Relaxed structures: Fr2KI3

In Fr2KI3, a fraction x of the I atoms was replaced by Br. Every composition used one cell of 12 atoms with 6 of these sites, and the atoms and the lattice relaxed.

Fr2KI3 (P-3m1), relaxed in r2SCAN:
{"group": "P-3m1", "cell": {"a": 5.372, "c": 13.454}, "sites": [["Fr", "2d", "1/3", "2/3", 0.6799], ["I", "1b", 0, 0, 0.5], ["I", "2d", "1/3", "2/3", 0.1397], ["K", "1a", 0, 0, 0]]}

Fr2KI3 (P-3m1), relaxed in PBEsol:
{"group": "P-3m1", "cell": {"a": 5.295, "c": 13.133}, "sites": [["Fr", "2d", "1/3", "2/3", 0.6793], ["I", "1b", 0, 0, 0.5], ["I", "2d", "1/3", "2/3", 0.1411], ["K", "1a", 0, 0, 0]]}

Fr2KI3 (P-3m1), relaxed in r2SCAN+D3(BJ):
{"group": "P-3m1", "cell": {"a": 5.311, "c": 13.367}, "sites": [["Fr", "2d", "1/3", "2/3", 0.6806], ["I", "1b", 0, 0, 0.5], ["I", "2d", "1/3", "2/3", 0.1388], ["K", "1a", 0, 0, 0]]}

Fr4K2I5Br (C2/m), relaxed in PBEsol (doubtful: two programs disagree under PBEsol):
{"group": "C2/m", "cell": {"a": 27.53, "b": 5.245, "c": 9.097, "beta": 109.26}, "sites": [["Br", "2a", 0, 0, 0], ["Fr", "4i", 0.0839, 0.5, 0.2404], ["Fr", "4i", 0.0876, 0, 0.7643], ["I", "2d", 0, 0.5, 0.5], ["I", "4i", 0.1753, 0, 0.5068], ["I", "4i", 0.18, 0.5, 0.0152], ["K", "4i", 0.2488, 0.5, 0.7446]]}

Fr4K2I5Br (C2/m), relaxed in r2SCAN+D3(BJ):
{"group": "C2/m", "cell": {"a": 27.852, "b": 5.272, "c": 9.136, "beta": 109.13}, "sites": [["Br", "2a", 0, 0, 0], ["Fr", "4i", 0.0843, 0.5, 0.2394], ["Fr", "4i", 0.0883, 0, 0.7664], ["I", "2d", 0, 0.5, 0.5], ["I", "4i", 0.176, 0, 0.5069], ["I", "4i", 0.1815, 0.5, 0.0173], ["K", "4i", 0.2483, 0.5, 0.743]]}

Fr2KIBr2 (C2/m), relaxed in PBEsol:
{"group": "C2/m", "cell": {"a": 26.675, "b": 5.088, "c": 8.833, "beta": 109.31}, "sites": [["Br", "4i", 0.0712, 0, 0.7342], ["Br", "4i", 0.2448, 0, 0.2408], ["Fr", "4i", 0.1606, 0.5, 0.9782], ["Fr", "4i", 0.1677, 0, 0.5156], ["I", "4i", 0.0741, 0.5, 0.2428], ["K", "2a", 0, 0, 0], ["K", "2d", 0, 0.5, 0.5]]}

Fr2KIBr2 (C2/m), relaxed in r2SCAN+D3(BJ):
{"group": "C2/m", "cell": {"a": 27.055, "b": 5.103, "c": 8.821, "beta": 108.98}, "sites": [["Br", "4i", 0.0687, 0, 0.4051], ["Br", "4i", 0.2434, 0, 0.2482], ["Fr", "4i", 0.1595, 0.5, 0.3455], ["Fr", "4i", 0.1677, 0, 0.8168], ["I", "4i", 0.0738, 0.5, 0.9049], ["K", "2a", 0, 0, 0], ["K", "2d", 0, 0.5, 0.5]]}

Fr4K2IBr5 (Cm), relaxed in PBEsol:
{"group": "Cm", "cell": {"a": 26.452, "b": 5.029, "c": 8.727, "beta": 109.23}, "sites": [["Br", "2a", 0.0703, 0, 0.737], ["Br", "2a", 0.2492, 0, 0.2471], ["Br", "2a", 0.2545, 0.5, 0.7566], ["Br", "2a", 0.4262, 0, 0.757], ["Br", "2a", 0.4293, 0.5, 0.266], ["Fr", "2a", 0.1622, 0.5, 0.9856], ["Fr", "2a", 0.1658, 0, 0.5088], ["Fr", "2a", 0.338, 0.5, 0.4995], ["Fr", "2a", 0.3417, 0, 0.0138], ["I", "2a", 0.0698, 0.5, 0.2365], ["K", "2a", 0.495, 0.5, 0.983], ["K", "2a", 0.4981, 0, 0.509]]}

Fr4K2IBr5 (Cm), relaxed in r2SCAN+D3(BJ):
{"group": "Cm", "cell": {"a": 26.837, "b": 5.037, "c": 8.731, "beta": 108.97}, "sites": [["Br", "2a", 0.0683, 0, 0.7349], ["Br", "2a", 0.2485, 0, 0.246], ["Br", "2a", 0.2553, 0.5, 0.7578], ["Br", "2a", 0.427, 0, 0.7578], ["Br", "2a", 0.4313, 0.5, 0.2681], ["Fr", "2a", 0.1611, 0.5, 0.9821], ["Fr", "2a", 0.1654, 0, 0.5106], ["Fr", "2a", 0.3385, 0.5, 0.4986], ["Fr", "2a", 0.3427, 0, 0.0163], ["I", "2a", 0.069, 0.5, 0.2357], ["K", "2a", 0.4948, 0.5, 0.9831], ["K", "2a", 0.498, 0, 0.509]]}

Fr2KBr3 (P-3m1), relaxed in r2SCAN:
{"group": "P-3m1", "cell": {"a": 5.033, "c": 12.642}, "sites": [["Br", "1b", 0, 0, 0.5], ["Br", "2d", "1/3", "2/3", 0.138], ["Fr", "2d", "1/3", "2/3", 0.6809], ["K", "1a", 0, 0, 0]]}

Fr2KBr3 (P-3m1), relaxed in PBEsol:
{"group": "P-3m1", "cell": {"a": 4.977, "c": 12.375}, "sites": [["Br", "1b", 0, 0, 0.5], ["Br", "2d", "1/3", "2/3", 0.14], ["Fr", "2d", "1/3", "2/3", 0.6799], ["K", "1a", 0, 0, 0]]}

Fr2KBr3 (P-3m1), relaxed in r2SCAN+D3(BJ):
{"group": "P-3m1", "cell": {"a": 4.98, "c": 12.574}, "sites": [["Br", "1b", 0, 0, 0.5], ["Br", "2d", "1/3", "2/3", 0.137], ["Fr", "2d", "1/3", "2/3", 0.6814], ["K", "1a", 0, 0, 0]]}
